Relaxed structures from a DFT study of interstitial H inside the layer in free-standing monolayer 1T-ZrS2

They can include metastable forms and reference structures, such as a clean host or a free molecule. Learned potentials proposed many of the starting structures, and made any amorphous part.

A slab (HS72Zr36, charge +2, net moment 1 μB), relaxed in r2SCAN+rVV10:
109
Lattice="22.0701 0 0 -11.035 19.1132 0 0 0 19" pbc="T T F"
S 0.001 4.249 8.045
S -1.85 7.429 8.032
S 1.85 7.428 8.031
S -3.688 10.612 8.035
S -0.001 10.618 8.018
S 3.687 10.61 8.031
S -1.839 13.815 8.034
S 1.836 13.815 8.032
S 5.516 13.802 8.046
S 11.04 16.991 8.035
S 1.835 1.067 8.097
S 5.508 1.055 8.093
S 9.193 1.066 8.082
S 12.876 1.066 8.079
S 16.563 1.055 8.089
S 20.238 1.065 8.096
S 3.699 4.247 8.054
S 7.36 4.243 8.081
S 11.035 4.248 8.082
S 14.71 4.244 8.079
S 18.373 4.248 8.052
S 5.53 7.425 8.056
S 9.201 7.432 8.082
S 12.869 7.433 8.082
S 16.541 7.427 8.057
S 7.366 10.6 8.054
S 11.035 10.631 8.094
S 14.704 10.603 8.058
S -5.516 13.803 8.05
S 9.188 13.807 8.1
S 12.881 13.806 8.101
S -7.354 16.982 8.099
S -3.668 17.005 8.057
S -0.001 17.003 8.056
S 3.668 17.005 8.052
S 7.357 16.979 8.098
H 11.021 16.983 9.406
Zr 7.365 0.011 9.528
Zr 11.036 0.005 9.52
Zr 14.708 0.011 9.523
Zr -1.871 3.238 9.478
Zr 1.872 3.238 9.48
Zr 5.531 3.186 9.526
Zr 9.201 3.188 9.525
Zr 12.871 3.188 9.523
Zr 16.541 3.185 9.522
Zr -3.687 6.385 9.494
Zr 0 6.389 9.463
Zr 3.686 6.384 9.494
Zr 7.362 6.368 9.52
Zr 11.036 6.366 9.525
Zr 14.71 6.368 9.519
Zr -5.51 9.542 9.497
Zr 5.508 9.54 9.494
Zr 9.203 9.544 9.527
Zr 12.869 9.545 9.528
Zr -1.836 9.558 9.46
Zr 1.835 9.558 9.458
Zr -7.327 12.688 9.484
Zr -3.663 12.732 9.468
Zr -0.001 12.737 9.459
Zr 3.661 12.732 9.462
Zr 7.324 12.683 9.48
Zr -5.455 15.928 9.483
Zr -1.824 15.928 9.496
Zr 1.821 15.928 9.494
Zr 5.45 15.929 9.479
Zr 3.687 0.003 9.557
Zr 18.388 0.002 9.555
Zr 0.003 0.18 9.597
Zr 11.035 12.735 9.559
Zr -9.04 15.839 9.599
Zr 9.03 15.831 9.604
S -1.834 5.329 10.927
S 1.834 5.331 10.927
S 16.561 5.316 10.948
S -3.665 8.501 10.928
S 0 8.502 10.906
S 3.665 8.502 10.927
S -5.497 11.673 10.932
S -1.831 11.675 10.909
S 1.832 11.675 10.906
S 5.495 11.673 10.928
S -3.662 14.851 10.931
S 0.001 14.85 10.928
S 3.662 14.85 10.928
S 11.034 14.898 10.949
S -9.221 18.038 10.948
S 1.837 18.04 10.949
S 9.223 18.036 10.947
S 3.669 2.142 10.958
S 7.357 2.124 10.968
S 11.036 2.121 10.964
S 14.715 2.123 10.965
S 18.402 2.14 10.955
S 0.001 2.206 10.977
S 5.509 5.317 10.95
S 9.194 5.31 10.965
S 12.877 5.309 10.964
S 7.345 8.498 10.95
S 11.035 8.494 10.969
S 14.725 8.497 10.952
S 9.175 11.679 10.959
S 12.893 11.68 10.961
S -7.286 14.826 10.981
S 7.28 14.822 10.982
S -5.507 18.035 10.96
S -1.835 18.04 10.951
S 5.507 18.034 10.956

A slab (HS72Zr36, charge +1), relaxed in r2SCAN+rVV10:
109
Lattice="22.0701 0 0 -11.035 19.1132 0 0 0 19" pbc="T T F"
S 0.001 4.25 8.045
S -1.85 7.429 8.033
S 1.851 7.429 8.034
S -3.688 10.611 8.034
S 0 10.618 8.019
S 3.688 10.61 8.035
S -5.516 13.803 8.047
S -1.838 13.815 8.034
S 1.837 13.815 8.034
S 5.515 13.802 8.047
S 11.039 16.991 8.039
S 1.835 1.067 8.096
S 5.508 1.056 8.093
S 9.194 1.066 8.082
S 12.876 1.065 8.081
S 16.563 1.055 8.091
S 20.238 1.065 8.095
S 3.699 4.25 8.055
S 7.36 4.244 8.082
S 11.035 4.248 8.082
S 14.711 4.244 8.08
S 18.373 4.249 8.053
S 5.529 7.426 8.061
S 9.2 7.433 8.084
S 12.87 7.433 8.082
S 16.541 7.427 8.058
S 7.365 10.6 8.056
S 11.034 10.632 8.095
S 14.704 10.601 8.056
S 9.187 13.807 8.1
S 12.881 13.808 8.101
S -7.356 16.982 8.099
S -3.667 17.006 8.055
S 0 17.003 8.059
S 3.667 17.005 8.054
S 7.357 16.979 8.098
H 11.023 16.981 9.41
Zr 7.365 0.012 9.525
Zr 11.036 0.005 9.522
Zr 14.707 0.013 9.524
Zr -1.871 3.237 9.475
Zr 1.872 3.239 9.475
Zr 5.531 3.186 9.526
Zr 9.201 3.188 9.524
Zr 12.87 3.188 9.521
Zr 16.54 3.185 9.522
Zr -3.686 6.384 9.494
Zr 0 6.389 9.465
Zr 3.686 6.384 9.497
Zr 7.361 6.368 9.522
Zr 11.036 6.365 9.524
Zr 14.71 6.368 9.521
Zr -5.51 9.542 9.497
Zr 5.508 9.54 9.499
Zr 9.203 9.543 9.528
Zr 12.868 9.544 9.525
Zr -1.836 9.558 9.46
Zr 1.835 9.558 9.46
Zr -3.661 12.731 9.465
Zr 0 12.737 9.46
Zr 3.66 12.732 9.465
Zr 7.323 12.682 9.477
Zr 14.743 12.687 9.478
Zr -5.453 15.927 9.478
Zr -1.823 15.928 9.496
Zr 1.82 15.928 9.496
Zr 5.45 15.929 9.477
Zr 3.688 0.003 9.559
Zr 18.388 0.002 9.556
Zr 0.003 0.181 9.594
Zr 11.035 12.734 9.561
Zr -9.036 15.838 9.601
Zr 9.029 15.829 9.601
S -1.834 5.328 10.925
S 1.833 5.329 10.927
S 16.561 5.315 10.948
S -3.665 8.502 10.927
S -0.001 8.502 10.906
S 3.664 8.502 10.929
S -5.498 11.675 10.927
S -1.833 11.676 10.906
S 1.831 11.676 10.906
S 5.497 11.675 10.929
S -3.664 14.852 10.928
S 0 14.85 10.927
S 3.663 14.851 10.928
S 11.034 14.897 10.947
S -9.221 18.038 10.947
S -1.836 18.04 10.95
S 1.837 18.04 10.949
S 9.223 18.036 10.943
S 3.668 2.142 10.956
S 7.357 2.123 10.966
S 11.036 2.122 10.962
S 14.714 2.124 10.964
S 18.403 2.141 10.954
S 0 2.206 10.975
S 5.509 5.316 10.951
S 9.195 5.31 10.964
S 12.876 5.309 10.962
S 7.346 8.498 10.952
S 11.036 8.494 10.968
S 14.724 8.498 10.95
S 9.175 11.68 10.958
S 12.895 11.681 10.958
S -7.284 14.824 10.979
S 7.281 14.822 10.981
S -5.507 18.034 10.957
S 5.507 18.033 10.955

A slab (HS72Zr36, net moment 1 μB), relaxed in r2SCAN+rVV10:
109
Lattice="22.0701 0 0 -11.035 19.1132 0 0 0 19" pbc="T T F"
S 0 4.256 8.042
S 3.692 4.252 8.039
S 18.378 4.252 8.037
S -1.848 7.433 8.032
S 1.848 7.433 8.033
S 5.526 7.429 8.049
S 16.543 7.43 8.048
S -3.684 10.615 8.031
S 0 10.621 8.017
S 3.684 10.614 8.032
S 7.361 10.607 8.037
S 14.708 10.607 8.036
S -5.512 13.804 8.04
S -1.837 13.815 8.032
S 1.836 13.815 8.032
S 5.511 13.803 8.041
S -3.669 17.004 8.038
S -0.001 17.003 8.048
S 3.668 17.003 8.037
S 11.037 16.994 8.019
S 1.834 1.072 8.086
S 5.507 1.059 8.076
S 9.193 1.066 8.063
S 12.876 1.066 8.062
S 16.563 1.059 8.074
S 20.237 1.071 8.085
S 7.356 4.247 8.064
S 11.034 4.25 8.056
S 14.713 4.247 8.062
S 9.198 7.436 8.063
S 12.872 7.436 8.062
S 11.034 10.633 8.074
S 9.186 13.808 8.084
S 12.882 13.809 8.084
S -7.354 16.985 8.085
S 7.353 16.984 8.085
H 11.032 16.992 9.395
Zr 3.68 0.004 9.54
Zr 7.359 0.011 9.51
Zr 11.035 0.007 9.504
Zr 14.71 0.012 9.509
Zr 18.391 0.003 9.539
Zr -1.869 3.24 9.474
Zr 1.869 3.24 9.476
Zr 5.527 3.187 9.511
Zr 9.198 3.189 9.502
Zr 12.872 3.19 9.501
Zr 16.544 3.186 9.509
Zr -3.687 6.386 9.49
Zr 0 6.391 9.468
Zr 3.686 6.386 9.492
Zr 7.36 6.371 9.504
Zr 11.035 6.37 9.501
Zr 14.71 6.371 9.503
Zr -5.51 9.546 9.489
Zr 5.509 9.545 9.49
Zr -1.837 9.561 9.464
Zr 1.835 9.561 9.464
Zr 9.202 9.551 9.509
Zr 12.868 9.551 9.508
Zr -7.328 12.693 9.472
Zr -3.664 12.736 9.467
Zr -0.001 12.741 9.464
Zr 3.663 12.736 9.467
Zr 7.325 12.691 9.473
Zr 11.035 12.741 9.539
Zr -5.46 15.931 9.473
Zr -1.826 15.931 9.49
Zr 1.822 15.931 9.489
Zr 5.454 15.932 9.474
Zr 0 0.183 9.586
Zr -9.042 15.84 9.585
Zr 9.036 15.837 9.585
S 3.671 2.142 10.948
S 11.035 2.126 10.944
S 18.398 2.142 10.947
S -1.836 5.331 10.926
S 1.834 5.332 10.927
S 5.513 5.318 10.94
S 9.196 5.312 10.944
S 12.874 5.312 10.943
S 16.556 5.318 10.938
S -3.67 8.503 10.931
S -0.001 8.504 10.911
S 3.668 8.503 10.933
S 7.349 8.498 10.939
S 14.72 8.498 10.938
S -5.5 11.677 10.924
S -1.834 11.68 10.91
S 1.832 11.68 10.911
S 5.498 11.677 10.925
S 9.178 11.681 10.946
S 12.891 11.681 10.945
S -3.664 14.855 10.925
S 0 14.858 10.931
S 3.663 14.855 10.925
S 11.034 14.892 10.937
S -9.215 18.043 10.939
S -5.507 18.04 10.947
S -1.836 18.047 10.939
S 1.836 18.047 10.938
S 5.507 18.04 10.946
S 9.215 18.042 10.937
S 7.358 2.127 10.955
S 14.712 2.127 10.953
S -0.001 2.202 10.983
S 11.035 8.496 10.953
S -7.291 14.83 10.98
S 7.289 14.829 10.981

A slab (HS72Zr36, net moment 1 μB), relaxed in r2SCAN+rVV10:
109
Lattice="22.0701 0 0 -11.035 19.1132 0 0 0 19" pbc="T T F"
S 1.906 1.099 8.021
S 16.49 1.099 8.012
S 18.378 4.25 8.047
S -1.837 7.435 8.04
S 9.199 13.729 8.02
S -5.516 13.805 8.044
S 1.84 13.803 8.04
S 3.671 17.003 8.047
S 20.235 1.038 8.062
S 5.532 1.074 8.072
S 9.196 1.073 8.061
S 12.86 1.075 8.065
S 0.02 4.249 8.05
S 3.698 4.254 8.072
S 7.363 4.251 8.083
S 11.03 4.252 8.08
S 14.696 4.255 8.065
S 1.848 7.432 8.058
S 5.528 7.428 8.064
S 9.197 7.427 8.083
S 12.866 7.43 8.062
S 16.547 7.434 8.055
S -3.677 10.62 8.051
S 0.002 10.619 8.051
S 3.685 10.612 8.057
S 7.362 10.6 8.072
S 11.033 10.601 8.072
S 14.71 10.614 8.058
S -1.838 13.804 8.05
S 5.528 13.788 8.05
S 12.869 13.79 8.054
S -7.346 17.004 8.055
S -3.675 16.997 8.058
S -0.002 16.996 8.054
S 7.381 17.001 8.062
S 11.017 17.001 8.066
Zr 0.157 0.09 9.419
Zr 18.237 0.091 9.413
Zr 9.198 15.746 9.419
Zr 3.739 0 9.527
Zr 7.373 0.001 9.506
Zr 11.021 0.001 9.502
Zr 14.655 0 9.518
Zr -1.838 3.188 9.457
Zr 1.87 3.237 9.526
Zr 5.533 3.194 9.528
Zr 9.197 3.19 9.528
Zr 12.861 3.194 9.522
Zr 16.524 3.238 9.517
Zr -3.671 6.379 9.484
Zr -0.004 6.379 9.487
Zr 3.688 6.384 9.507
Zr 7.362 6.369 9.53
Zr 11.033 6.369 9.528
Zr 14.707 6.384 9.502
Zr 5.512 9.544 9.506
Zr 9.198 9.54 9.528
Zr 12.883 9.544 9.506
Zr -5.513 9.559 9.491
Zr -1.838 9.56 9.492
Zr 1.837 9.559 9.492
Zr -7.346 12.744 9.49
Zr -3.674 12.741 9.494
Zr -0.001 12.741 9.492
Zr 3.671 12.744 9.486
Zr 7.328 12.691 9.526
Zr 11.068 12.691 9.527
Zr -9.192 15.927 9.463
Zr -5.512 15.919 9.49
Zr -1.838 15.925 9.491
Zr 1.837 15.919 9.484
Zr 5.517 15.927 9.456
H 9.197 18.048 9.612
S 0.01 2.125 10.916
S 14.708 2.128 10.949
S 18.383 2.125 10.911
S -1.839 5.299 10.92
S -3.675 8.494 10.931
S -0.001 8.495 10.932
S 3.671 8.501 10.948
S 14.724 8.499 10.946
S -5.514 11.682 10.934
S -1.837 11.681 10.938
S 1.839 11.684 10.932
S -7.364 14.871 10.925
S -3.676 14.864 10.933
S 0.004 14.865 10.931
S 3.689 14.873 10.92
S 7.361 14.859 10.915
S 11.032 14.858 10.918
S -1.836 18.042 10.946
S -9.19 18.06 10.919
S 5.513 18.061 10.911
S 3.687 2.129 10.957
S 7.363 2.117 10.963
S 11.035 2.116 10.959
S 1.835 5.325 10.959
S 5.514 5.316 10.963
S 9.198 5.309 10.976
S 12.882 5.315 10.959
S 16.558 5.323 10.954
S 7.35 8.496 10.963
S 11.045 8.495 10.962
S 5.503 11.677 10.959
S 9.197 11.672 10.957
S 12.891 11.676 10.961
S -5.504 18.041 10.961
S 1.831 18.041 10.954
S 9.196 18.054 10.988

A slab (HS72Zr36, net moment 1 μB), relaxed in r2SCAN+rVV10:
109
Lattice="22.0701 0 0 -11.035 19.1132 0 0 0 19" pbc="T T F"
S 1.905 1.103 8.019
S 16.488 1.098 8.027
S 9.195 13.726 8.016
S -5.516 13.803 8.041
S 1.841 13.803 8.047
S 12.868 13.787 8.048
S -7.345 17.005 8.048
S 20.23 1.041 8.07
S 5.535 1.078 8.073
S 9.198 1.073 8.068
S 12.862 1.075 8.08
S 11.031 4.25 8.091
S 18.377 4.25 8.059
S 0.017 4.25 8.059
S 3.698 4.256 8.079
S 7.364 4.252 8.09
S 14.694 4.254 8.079
S -1.838 7.433 8.05
S 1.848 7.432 8.067
S 5.526 7.429 8.073
S 9.196 7.426 8.089
S 12.867 7.427 8.069
S 16.546 7.431 8.065
S -3.677 10.617 8.054
S 0.002 10.617 8.057
S 3.684 10.612 8.066
S 7.36 10.598 8.077
S 11.032 10.597 8.072
S 14.71 10.611 8.059
S -1.837 13.803 8.051
S 5.525 13.789 8.057
S -3.674 16.997 8.057
S 0 16.997 8.06
S 3.67 17.005 8.059
S 7.376 17.004 8.067
S 11.015 17.003 8.059
Zr 0.158 0.09 9.416
Zr 18.237 0.09 9.426
Zr 9.197 15.745 9.41
Zr 3.74 0.001 9.522
Zr 7.373 0 9.507
Zr 11.02 0 9.512
Zr 14.654 0 9.536
Zr -1.838 3.189 9.47
Zr 1.87 3.239 9.529
Zr 5.533 3.195 9.534
Zr 9.197 3.19 9.536
Zr 12.862 3.193 9.537
Zr 16.525 3.238 9.527
Zr -3.672 6.38 9.496
Zr -0.004 6.379 9.497
Zr 3.687 6.385 9.517
Zr 7.361 6.37 9.537
Zr 11.033 6.369 9.535
Zr 14.707 6.385 9.515
Zr 5.511 9.544 9.515
Zr 9.197 9.54 9.533
Zr 12.883 9.543 9.509
Zr -5.513 9.559 9.497
Zr -1.838 9.56 9.499
Zr 1.837 9.559 9.501
Zr -7.347 12.743 9.487
Zr -3.675 12.741 9.493
Zr -0.001 12.74 9.496
Zr 3.67 12.744 9.495
Zr 7.327 12.69 9.527
Zr 11.067 12.689 9.522
Zr -9.192 15.926 9.455
Zr -5.513 15.92 9.485
Zr -1.839 15.923 9.492
Zr 1.836 15.919 9.492
Zr 5.516 15.927 9.467
H 9.195 18.052 9.608
S 0.011 2.121 10.92
S 18.383 2.125 10.923
S -1.838 5.299 10.932
S -3.675 8.496 10.939
S -0.003 8.496 10.941
S -5.516 11.685 10.934
S -1.839 11.682 10.942
S 1.838 11.684 10.94
S -7.366 14.872 10.92
S -3.68 14.864 10.932
S 0.001 14.864 10.935
S 3.689 14.872 10.929
S 7.366 14.859 10.916
S 11.032 14.858 10.909
S -1.84 18.039 10.949
S -9.189 18.058 10.911
S 5.515 18.059 10.924
S 3.686 2.126 10.959
S 7.361 2.115 10.968
S 11.032 2.115 10.97
S 14.709 2.129 10.965
S 1.836 5.323 10.968
S 5.514 5.315 10.972
S 9.198 5.309 10.983
S 12.88 5.317 10.971
S 16.558 5.323 10.966
S 3.67 8.501 10.958
S 7.351 8.497 10.971
S 11.045 8.496 10.967
S 14.723 8.502 10.953
S 5.505 11.679 10.967
S 9.199 11.673 10.958
S 12.89 11.678 10.959
S -5.507 18.04 10.958
S 1.828 18.039 10.966
S 9.199 18.05 10.984

A slab (HS72Zr36, net moment 1 μB), relaxed in r2SCAN+rVV10:
109
Lattice="22.0701 0 0 -11.035 19.1132 0 0 0 19" pbc="T T F"
S 1.838 1.061 8.048
S 20.231 1.151 7.982
S 7.277 16.943 7.985
S 11.113 16.944 7.982
S 5.52 1.059 8.077
S 9.198 1.06 8.088
S 12.875 1.058 8.081
S 16.554 1.06 8.051
S 3.678 4.25 8.078
S 7.358 4.248 8.084
S 11.036 4.247 8.085
S 14.716 4.249 8.079
S -0.003 4.255 8.078
S 18.396 4.255 8.079
S -1.838 7.437 8.088
S 1.842 7.436 8.088
S 5.517 7.434 8.089
S 9.197 7.433 8.085
S 12.876 7.434 8.088
S 16.552 7.435 8.087
S -3.678 10.618 8.093
S 0.002 10.619 8.094
S 3.678 10.616 8.09
S 7.355 10.62 8.081
S 11.038 10.619 8.079
S 14.715 10.615 8.087
S -5.513 13.802 8.088
S -1.838 13.804 8.094
S 1.837 13.802 8.091
S 5.51 13.804 8.084
S 9.196 13.806 8.051
S 12.883 13.803 8.079
S -7.351 16.982 8.078
S -3.674 16.99 8.088
S -0.001 16.99 8.09
S 3.675 16.982 8.084
H 9.194 18.047 8.786
Zr 9.197 15.982 9.417
Zr 7.405 19.086 9.417
Zr 10.989 19.086 9.414
Zr 7.354 0.003 9.528
Zr 11.038 0.003 9.531
Zr -1.838 3.202 9.546
Zr 1.829 3.174 9.506
Zr 5.512 3.181 9.514
Zr 9.197 3.186 9.525
Zr 12.881 3.182 9.516
Zr 16.564 3.174 9.507
Zr 0.007 6.373 9.519
Zr 3.68 6.366 9.529
Zr 7.357 6.371 9.524
Zr 11.036 6.371 9.525
Zr 14.714 6.366 9.529
Zr 18.386 6.373 9.519
Zr -5.517 9.557 9.535
Zr -1.838 9.556 9.533
Zr 1.841 9.557 9.536
Zr 5.522 9.557 9.531
Zr 9.197 9.564 9.516
Zr 12.871 9.557 9.529
Zr -3.677 12.742 9.533
Zr 0.001 12.742 9.535
Zr 3.682 12.737 9.523
Zr 14.712 12.736 9.519
Zr 7.361 12.756 9.511
Zr 11.032 12.756 9.508
Zr -9.182 15.92 9.546
Zr -5.512 15.931 9.518
Zr -1.838 15.928 9.536
Zr 1.836 15.932 9.523
Zr -7.37 19.108 9.507
Zr 3.692 19.108 9.511
Zr 5.506 15.921 9.554
S -0.006 2.078 10.92
S 3.668 2.117 10.948
S 18.4 2.079 10.921
S 7.395 14.894 10.925
S 11.001 14.894 10.921
S -9.237 18.068 10.919
S 5.562 18.069 10.924
S 7.352 2.126 10.963
S 11.04 2.126 10.964
S 14.725 2.118 10.951
S -1.838 5.311 10.967
S 1.837 5.296 10.958
S 5.518 5.304 10.963
S 9.197 5.309 10.965
S 12.876 5.304 10.963
S 16.557 5.297 10.959
S -3.678 8.491 10.97
S 0.001 8.491 10.97
S 3.683 8.492 10.969
S 7.362 8.497 10.964
S 11.032 8.498 10.963
S 14.71 8.493 10.968
S -5.52 11.681 10.97
S -1.839 11.68 10.973
S 1.843 11.68 10.972
S 5.528 11.689 10.962
S 9.198 11.692 10.951
S 12.866 11.689 10.959
S -7.354 14.865 10.967
S -3.681 14.868 10.97
S 0.002 14.868 10.972
S 3.676 14.864 10.973
S -5.53 18.055 10.958
S -1.839 18.056 10.969
S 1.852 18.056 10.962
S 9.197 18.052 11.018

A slab (HS72Zr36, charge +1), relaxed in HSE06:
109
Lattice="22.0655 0 0 -11.0328 19.1093 0 0 0 19" pbc="T T F"
S -0.001 4.251 8.049
S -1.85 7.43 8.039
S 1.851 7.429 8.039
S -3.685 10.608 8.039
S 0 10.617 8.028
S 3.685 10.608 8.041
S -5.511 13.799 8.048
S -1.834 13.812 8.04
S 1.835 13.812 8.041
S 1.834 1.069 8.099
S 5.505 1.055 8.095
S 9.193 1.065 8.084
S 12.873 1.065 8.085
S 16.561 1.055 8.097
S 20.231 1.068 8.1
S 7.358 4.244 8.085
S 11.033 4.246 8.084
S 14.708 4.243 8.084
S 18.369 4.249 8.057
S 3.698 4.25 8.057
S 5.528 7.425 8.063
S 9.198 7.431 8.085
S 12.868 7.43 8.084
S 16.538 7.425 8.062
S 7.362 10.597 8.057
S 11.032 10.63 8.096
S 14.703 10.597 8.056
S 5.512 13.8 8.052
S 9.185 13.806 8.102
S 12.88 13.801 8.097
S -7.35 16.979 8.097
S -3.664 17.001 8.056
S 0.001 16.999 8.064
S 3.666 17 8.06
S 7.351 16.976 8.106
S 11.031 16.988 8.052
H 11.029 16.98 9.423
Zr 7.362 0.013 9.519
Zr 11.033 0.006 9.519
Zr 14.704 0.013 9.521
Zr -1.873 3.242 9.474
Zr 1.874 3.241 9.471
Zr 5.53 3.184 9.521
Zr 9.198 3.188 9.518
Zr 12.867 3.188 9.518
Zr 16.536 3.184 9.52
Zr -3.687 6.385 9.493
Zr 0 6.389 9.461
Zr 3.686 6.385 9.495
Zr 7.36 6.366 9.519
Zr 11.033 6.364 9.518
Zr 14.706 6.367 9.518
Zr -5.508 9.539 9.494
Zr 5.507 9.538 9.495
Zr 9.202 9.542 9.521
Zr 12.864 9.542 9.518
Zr -1.834 9.557 9.461
Zr 1.834 9.557 9.461
Zr -7.322 12.68 9.471
Zr -3.66 12.729 9.46
Zr 0 12.734 9.462
Zr 3.66 12.729 9.462
Zr 7.322 12.678 9.472
Zr -5.448 15.925 9.471
Zr -1.821 15.925 9.495
Zr 1.82 15.925 9.496
Zr 5.446 15.926 9.479
Zr 3.684 0.002 9.555
Zr 18.384 0.002 9.558
Zr 0.001 0.19 9.589
Zr 11.033 12.734 9.555
Zr -9.027 15.829 9.585
Zr 9.024 15.826 9.599
S 3.667 2.141 10.945
S 18.398 2.143 10.947
S -1.833 5.329 10.917
S 1.833 5.328 10.917
S 5.508 5.314 10.94
S 16.557 5.315 10.939
S -3.666 8.5 10.919
S 0 8.499 10.899
S 3.665 8.5 10.921
S 7.345 8.496 10.94
S 14.72 8.497 10.938
S -5.497 11.673 10.916
S -1.834 11.674 10.9
S 1.833 11.674 10.9
S 5.497 11.672 10.918
S 9.173 11.678 10.945
S 12.893 11.678 10.944
S -3.664 14.848 10.917
S 0 14.849 10.921
S 3.661 14.847 10.921
S 11.035 14.896 10.931
S -9.222 18.03 10.93
S -5.505 18.029 10.944
S -1.837 18.038 10.939
S 1.837 18.038 10.94
S 5.505 18.031 10.948
S 9.222 18.034 10.934
S 7.355 2.123 10.955
S 11.033 2.123 10.952
S 14.711 2.124 10.955
S 0.001 2.208 10.966
S 9.194 5.308 10.952
S 12.873 5.309 10.952
S 11.034 8.493 10.954
S -7.282 14.821 10.963
S 7.28 14.817 10.972

A slab (HS72Zr36, net moment 1 μB), relaxed in HSE06:
109
Lattice="22.0655 0 0 -11.0328 19.1093 0 0 0 19" pbc="T T F"
S -0.001 4.256 8.048
S 3.693 4.251 8.046
S 18.372 4.251 8.045
S -1.848 7.431 8.042
S 1.848 7.431 8.043
S -3.683 10.609 8.043
S 0 10.617 8.03
S 3.683 10.609 8.044
S 7.359 10.601 8.047
S 14.706 10.601 8.045
S -5.508 13.796 8.047
S -1.835 13.81 8.043
S 1.835 13.81 8.044
S -3.666 16.997 8.045
S 3.666 16.997 8.047
S 11.031 16.987 8.025
S 1.835 1.072 8.087
S 5.507 1.056 8.083
S 9.193 1.064 8.074
S 12.873 1.063 8.074
S 16.559 1.056 8.085
S 20.228 1.072 8.089
S 7.356 4.245 8.074
S 11.032 4.247 8.068
S 14.709 4.245 8.073
S 5.526 7.426 8.06
S 9.196 7.432 8.075
S 12.869 7.432 8.073
S 16.539 7.426 8.059
S 11.032 10.628 8.084
S 5.508 13.797 8.051
S 9.183 13.799 8.09
S 12.881 13.797 8.087
S -7.348 16.979 8.086
S 0 16.997 8.06
S 7.347 16.978 8.091
H 11.032 16.985 9.401
Zr 3.679 0 9.538
Zr 7.358 0.009 9.51
Zr 11.033 0.004 9.508
Zr 14.707 0.009 9.512
Zr 18.387 0.001 9.542
Zr -1.87 3.239 9.473
Zr 1.87 3.239 9.472
Zr 5.525 3.183 9.511
Zr 9.196 3.186 9.506
Zr 12.869 3.186 9.505
Zr 16.54 3.183 9.511
Zr -3.686 6.384 9.493
Zr 0 6.387 9.469
Zr 3.685 6.383 9.494
Zr 7.358 6.368 9.509
Zr 11.032 6.367 9.506
Zr 14.707 6.368 9.507
Zr -5.509 9.541 9.493
Zr 5.508 9.541 9.495
Zr 9.2 9.548 9.512
Zr 12.866 9.547 9.511
Zr -1.835 9.557 9.469
Zr 1.835 9.557 9.47
Zr -7.324 12.685 9.473
Zr -3.663 12.731 9.469
Zr 0 12.735 9.47
Zr 3.662 12.731 9.471
Zr 7.323 12.685 9.475
Zr 11.033 12.738 9.541
Zr -5.454 15.924 9.472
Zr -1.824 15.925 9.494
Zr 1.822 15.925 9.495
Zr 5.453 15.925 9.476
Zr 0 0.187 9.574
Zr -9.032 15.83 9.572
Zr 9.031 15.829 9.577
S 3.669 2.138 10.938
S 7.355 2.123 10.949
S 11.033 2.124 10.94
S 14.71 2.124 10.949
S 18.396 2.14 10.94
S -1.835 5.327 10.919
S 1.834 5.327 10.919
S 5.511 5.313 10.935
S 9.194 5.308 10.941
S 12.871 5.308 10.94
S 16.554 5.314 10.934
S -3.669 8.498 10.928
S -0.001 8.499 10.908
S 3.668 8.498 10.93
S 7.348 8.494 10.936
S 11.033 8.493 10.95
S 14.717 8.494 10.934
S -5.498 11.673 10.919
S -1.834 11.675 10.908
S 1.833 11.675 10.909
S 5.497 11.672 10.921
S 9.176 11.677 10.941
S 12.89 11.677 10.94
S -3.664 14.85 10.919
S 3.662 14.849 10.922
S -0.001 14.853 10.93
S 11.034 14.89 10.922
S -9.218 18.034 10.919
S -5.508 18.033 10.938
S -1.837 18.041 10.934
S 1.836 18.041 10.935
S 5.506 18.034 10.941
S 9.218 18.035 10.922
S 0 2.199 10.972
S -7.291 14.826 10.971
S 7.289 14.825 10.975
